Relaxed structures from a DFT study of CH3N(C)CHCN(C)CH3 adsorbed on Co(0001)

They can include metastable forms and reference structures, such as a clean host or a free molecule. Learned potentials proposed many of the starting structures, and made any amorphous part.

A slab (C6Co64H7N2, net moment 100.3 μB), relaxed in rev-vdW-DF2 with the first 32 atoms held:
79
Lattice="9.913 0 0 -4.9565 8.5849 0 0 0 22.5" pbc="T T F"
Co 0 1.431 6
Co 2.478 1.431 6
Co 4.957 1.431 6
Co 7.435 1.431 6
Co -1.239 3.577 6
Co 1.239 3.577 6
Co 3.717 3.577 6
Co 6.196 3.577 6
Co -2.478 5.723 6
Co 0 5.723 6
Co 2.478 5.723 6
Co 4.957 5.723 6
Co -3.717 7.87 6
Co -1.239 7.87 6
Co 1.239 7.87 6
Co 3.717 7.87 6
Co 1.239 0.715 8.001
Co 3.717 0.715 8.001
Co 6.196 0.715 8.001
Co 8.674 0.715 8.001
Co 0 2.862 8.001
Co 2.478 2.862 8.001
Co 4.957 2.862 8.001
Co 7.435 2.862 8.001
Co -1.239 5.008 8.001
Co 1.239 5.008 8.001
Co 3.717 5.008 8.001
Co 6.196 5.008 8.001
Co -2.478 7.154 8.001
Co 0 7.154 8.001
Co 2.478 7.154 8.001
Co 4.957 7.154 8.001
Co 0 1.437 10.024
Co 2.493 1.422 10.037
Co 7.431 1.425 10.033
Co -1.245 3.569 10.019
Co 1.242 3.572 10.034
Co 3.716 3.58 10.033
Co 6.201 3.583 10.032
Co -2.473 5.718 10.019
Co 0.006 5.714 10.034
Co 2.478 5.728 10.037
Co 4.97 5.715 10.038
Co -3.723 7.877 10.009
Co -1.21 7.885 10.049
Co 1.247 7.861 10.021
Co 3.711 7.865 10.032
Co 4.939 1.425 10.057
Co 1.213 0.748 11.947
Co -2.511 7.221 11.936
Co 4.931 7.168 11.947
Co 8.699 0.73 11.964
Co 6.19 0.788 11.986
Co -0.001 2.87 11.971
Co 2.489 2.858 11.977
Co 4.949 2.907 11.963
Co 7.441 2.858 11.955
Co -1.203 4.961 12.015
Co 1.255 4.971 11.971
Co 3.726 5.017 11.974
Co 3.694 0.764 12.139
Co 6.159 5 12.076
Co 0.009 7.067 12.083
Co 2.55 7.139 12.06
C -2.459 5.723 13.162
C 1.296 7.862 13.161
C -1.127 7.627 13.492
N 5.777 0.27 14.011
N -2.2 6.832 13.979
C 4.325 0.242 14.098
H 7.616 0.832 14.816
H -3.449 8.249 14.921
H 3.906 0.733 14.982
C 6.554 0.895 15.082
C -3.053 7.237 15.097
H 6.266 1.952 15.171
H 6.026 6.528 15.159
H 6.369 0.372 16.036
H -2.467 7.22 16.029

A slab (C6Co64H7N2, net moment 100.8 μB), relaxed in rev-vdW-DF2 with the first 32 atoms held:
79
Lattice="9.913 0 0 -4.9565 8.5849 0 0 0 22.5" pbc="T T F"
Co 0 1.431 6
Co 2.478 1.431 6
Co 4.957 1.431 6
Co 7.435 1.431 6
Co -1.239 3.577 6
Co 1.239 3.577 6
Co 3.717 3.577 6
Co 6.196 3.577 6
Co -2.478 5.723 6
Co 0 5.723 6
Co 2.478 5.723 6
Co 4.957 5.723 6
Co -3.717 7.87 6
Co -1.239 7.87 6
Co 1.239 7.87 6
Co 3.717 7.87 6
Co 1.239 0.715 8.001
Co 3.717 0.715 8.001
Co 6.196 0.715 8.001
Co 8.674 0.715 8.001
Co 0 2.862 8.001
Co 2.478 2.862 8.001
Co 4.957 2.862 8.001
Co 7.435 2.862 8.001
Co -1.239 5.008 8.001
Co 1.239 5.008 8.001
Co 3.717 5.008 8.001
Co 6.196 5.008 8.001
Co -2.478 7.154 8.001
Co 0 7.154 8.001
Co 2.478 7.154 8.001
Co 4.957 7.154 8.001
Co 0.006 1.425 10.034
Co 2.482 1.43 10.034
Co 4.961 1.426 10.034
Co 7.437 1.427 10.029
Co -1.234 3.579 10.037
Co 1.236 3.568 10.022
Co 3.718 3.575 10.031
Co 6.201 3.576 10.032
Co -2.471 5.721 10.034
Co -0.005 5.716 10.014
Co 2.493 5.747 10.041
Co 4.958 5.722 10.028
Co -3.716 7.871 10.038
Co -1.244 7.867 10.025
Co 1.272 7.864 10.049
Co 3.714 7.863 10.043
Co 1.26 0.725 11.979
Co 3.712 0.716 11.969
Co 6.181 0.733 11.969
Co 8.68 0.761 12.011
Co 0 2.841 11.972
Co 2.478 2.857 11.969
Co 4.963 2.864 11.972
Co 7.44 2.862 11.972
Co 1.278 4.972 11.962
Co 3.721 4.984 11.968
Co 6.2 5.01 11.97
Co 5 7.132 12.014
Co -2.496 7.162 11.974
Co -0.01 7.203 11.958
Co -1.293 4.981 12.075
Co 2.442 7.125 12.265
C -0.012 5.693 13.147
C 3.827 7.93 13.239
C 1.792 6.818 14.048
N 0.58 6.163 14.289
N 3.732 7.921 14.603
H 0.592 0.31 14.87
C 2.587 7.302 15.063
H -0.987 5.509 15.484
C 4.721 8.522 15.486
C -0.021 6.012 15.608
H 9.233 0.777 16.043
H -0.172 7.001 16.069
H 2.425 7.249 16.141
H 5.102 7.771 16.195
H 0.632 5.404 16.255

A slab (C6Co64H7N2, net moment 101.1 μB), relaxed in rev-vdW-DF2 with the first 32 atoms held:
79
Lattice="9.913 0 0 -4.9565 8.5849 0 0 0 22.5" pbc="T T F"
Co 0 1.431 6
Co 2.478 1.431 6
Co 4.957 1.431 6
Co 7.435 1.431 6
Co -1.239 3.577 6
Co 1.239 3.577 6
Co 3.717 3.577 6
Co 6.196 3.577 6
Co -2.478 5.723 6
Co 0 5.723 6
Co 2.478 5.723 6
Co 4.957 5.723 6
Co -3.717 7.87 6
Co -1.239 7.87 6
Co 1.239 7.87 6
Co 3.717 7.87 6
Co 1.239 0.715 8.001
Co 3.717 0.715 8.001
Co 6.196 0.715 8.001
Co 8.674 0.715 8.001
Co 0 2.862 8.001
Co 2.478 2.862 8.001
Co 4.957 2.862 8.001
Co 7.435 2.862 8.001
Co -1.239 5.008 8.001
Co 1.239 5.008 8.001
Co 3.717 5.008 8.001
Co 6.196 5.008 8.001
Co -2.478 7.154 8.001
Co 0 7.154 8.001
Co 2.478 7.154 8.001
Co 4.957 7.154 8.001
Co 0.002 1.425 10.037
Co 2.472 1.432 10.014
Co 4.971 1.428 10.047
Co 7.438 1.428 10.025
Co -1.241 3.573 10.037
Co 1.241 3.572 10.034
Co 3.721 3.573 10.023
Co 6.204 3.573 10.015
Co 0.002 5.705 9.995
Co 2.479 5.721 10.023
Co 4.96 5.72 10.038
Co -1.256 7.854 10.038
Co 1.248 7.877 10.047
Co 3.722 7.873 10.013
Co -2.477 5.738 10.053
Co -3.701 7.855 10.052
Co 1.238 0.73 11.969
Co 8.671 0.71 11.969
Co 3.705 0.751 11.968
Co -0.002 2.864 11.975
Co 2.478 2.869 11.961
Co 4.96 2.889 11.968
Co 7.425 2.861 11.971
Co -1.223 5.01 11.963
Co 1.24 5.014 11.959
Co 3.701 5 11.97
Co 6.191 4.991 12.022
Co 0.018 7.13 11.971
Co 2.498 7.145 11.973
Co 4.94 7.159 12.008
Co 6.225 0.734 12.104
Co -2.451 7.175 12.31
C 0.047 8.545 13.21
C 6.073 6.372 13.29
C -1.868 7.592 14.088
N -0.711 8.342 14.326
N 6.131 6.453 14.65
H 4.403 5.331 14.921
C -2.682 7.149 15.107
H 5.492 0.94 15.492
C 5.108 5.907 15.532
C 4.608 0.307 15.629
H 3.774 0.906 16.025
H 4.567 6.72 16.041
H -2.558 7.275 16.184
H 5.569 5.246 16.281
H -0.114 8.078 16.333

A slab (C6Co64H7N2, net moment 100.7 μB), relaxed in rev-vdW-DF2 with the first 32 atoms held:
79
Lattice="9.913 0 0 -4.9565 8.5849 0 0 0 22.5" pbc="T T F"
Co 0 1.431 6
Co 2.478 1.431 6
Co 4.957 1.431 6
Co 7.435 1.431 6
Co -1.239 3.577 6
Co 1.239 3.577 6
Co 3.717 3.577 6
Co 6.196 3.577 6
Co -2.478 5.723 6
Co 0 5.723 6
Co 2.478 5.723 6
Co 4.957 5.723 6
Co -3.717 7.87 6
Co -1.239 7.87 6
Co 1.239 7.87 6
Co 3.717 7.87 6
Co 1.239 0.715 8.001
Co 3.717 0.715 8.001
Co 6.196 0.715 8.001
Co 8.674 0.715 8.001
Co 0 2.862 8.001
Co 2.478 2.862 8.001
Co 4.957 2.862 8.001
Co 7.435 2.862 8.001
Co -1.239 5.008 8.001
Co 1.239 5.008 8.001
Co 3.717 5.008 8.001
Co 6.196 5.008 8.001
Co -2.478 7.154 8.001
Co 0 7.154 8.001
Co 2.478 7.154 8.001
Co 4.957 7.154 8.001
Co 0.017 1.422 10.045
Co 2.48 1.423 10.041
Co 4.953 1.421 10.023
Co 7.429 1.44 10.028
Co -1.234 3.57 10.034
Co 1.245 3.576 10.041
Co 3.709 3.577 10.035
Co 6.196 3.596 10.049
Co -2.481 5.715 10.049
Co -0.002 5.721 10.037
Co 2.482 5.71 10.037
Co 4.966 5.709 10.037
Co -3.712 7.873 10.026
Co -1.235 7.875 10.022
Co 1.239 7.864 10.028
Co 3.707 7.877 10.011
Co 2.445 7.148 11.949
Co 4.876 7.164 11.95
Co 3.742 0.696 11.975
Co 6.2 0.708 11.97
Co 8.643 0.745 11.952
Co 0.012 2.848 11.978
Co 4.988 2.807 11.965
Co 7.432 2.874 11.977
Co -1.236 4.993 11.978
Co 1.232 5.011 11.977
Co -2.41 7.12 12.004
Co 0.002 7.148 11.974
Co 1.245 0.745 12.09
Co 2.438 2.831 12.058
Co 3.747 5.036 12.065
Co 6.219 5.012 12.085
C 3.705 3.541 13.183
C -3.67 7.803 13.151
C 5.147 5.726 13.688
N 5.427 7.104 14.029
N 4.096 3.727 14.489
C 4.749 4.904 14.74
H -0.155 0.289 14.939
H 3.673 7.486 15.128
C 4.729 7.794 15.12
H 3.207 1.985 15.209
H 4.981 2.06 15.447
C 4.046 2.643 15.468
H 4.93 5.145 15.791
H 5.197 7.551 16.087
H 3.895 3.065 16.471

A slab (C6Co64H7N2, net moment 100.4 μB), relaxed in rev-vdW-DF2 with the first 32 atoms held:
79
Lattice="9.913 0 0 -4.9565 8.5849 0 0 0 22.5" pbc="T T F"
Co 0 1.431 6
Co 2.478 1.431 6
Co 4.957 1.431 6
Co 7.435 1.431 6
Co -1.239 3.577 6
Co 1.239 3.577 6
Co 3.717 3.577 6
Co 6.196 3.577 6
Co -2.478 5.723 6
Co 0 5.723 6
Co 2.478 5.723 6
Co 4.957 5.723 6
Co -3.717 7.87 6
Co -1.239 7.87 6
Co 1.239 7.87 6
Co 3.717 7.87 6
Co 1.239 0.715 8.001
Co 3.717 0.715 8.001
Co 6.196 0.715 8.001
Co 8.674 0.715 8.001
Co 0 2.862 8.001
Co 2.478 2.862 8.001
Co 4.957 2.862 8.001
Co 7.435 2.862 8.001
Co -1.239 5.008 8.001
Co 1.239 5.008 8.001
Co 3.717 5.008 8.001
Co 6.196 5.008 8.001
Co -2.478 7.154 8.001
Co 0 7.154 8.001
Co 2.478 7.154 8.001
Co 4.957 7.154 8.001
Co -0.013 1.431 10.028
Co 4.975 1.431 10.026
Co 7.442 1.438 10.008
Co 2.466 1.452 10.007
Co -1.229 3.59 10.036
Co 1.247 3.577 10.046
Co 3.722 3.563 10.042
Co 6.213 3.576 9.996
Co -2.471 5.726 10.024
Co 2.477 5.72 10.036
Co 4.969 5.725 10.011
Co -0.001 5.755 10.036
Co -3.717 7.875 10.013
Co -1.232 7.865 10.049
Co 3.698 7.856 10.048
Co 1.242 7.848 10.081
Co 1.184 0.713 11.944
Co 3.622 0.711 11.938
Co 6.231 4.988 11.939
Co 6.247 0.69 12.024
Co 8.65 0.688 11.973
Co 7.432 2.849 11.96
Co -0.024 2.856 11.974
Co 5.007 2.864 11.984
Co -1.233 5.03 11.981
Co 1.165 4.979 12.006
Co 3.811 4.993 11.955
Co -2.509 7.129 11.961
Co 4.979 7.167 11.956
Co 2.427 2.859 12.062
Co 2.508 7.123 12.132
Co -0.043 7.203 12.174
C 4.955 0.223 13.23
C 2.465 5.531 13.172
C 3.981 2.398 13.521
N 4.093 1.046 13.978
C 2.971 3.284 14.016
N 3.273 4.727 13.97
H 2.284 3.017 14.83
H 2.237 0.626 14.908
H 4.228 6.347 14.895
C 3.316 0.519 15.104
H 5.037 4.754 15.106
C 4.07 5.276 15.075
H -1.4 8.039 15.208
H 3.587 1.062 16.023
H 3.533 5.131 16.028
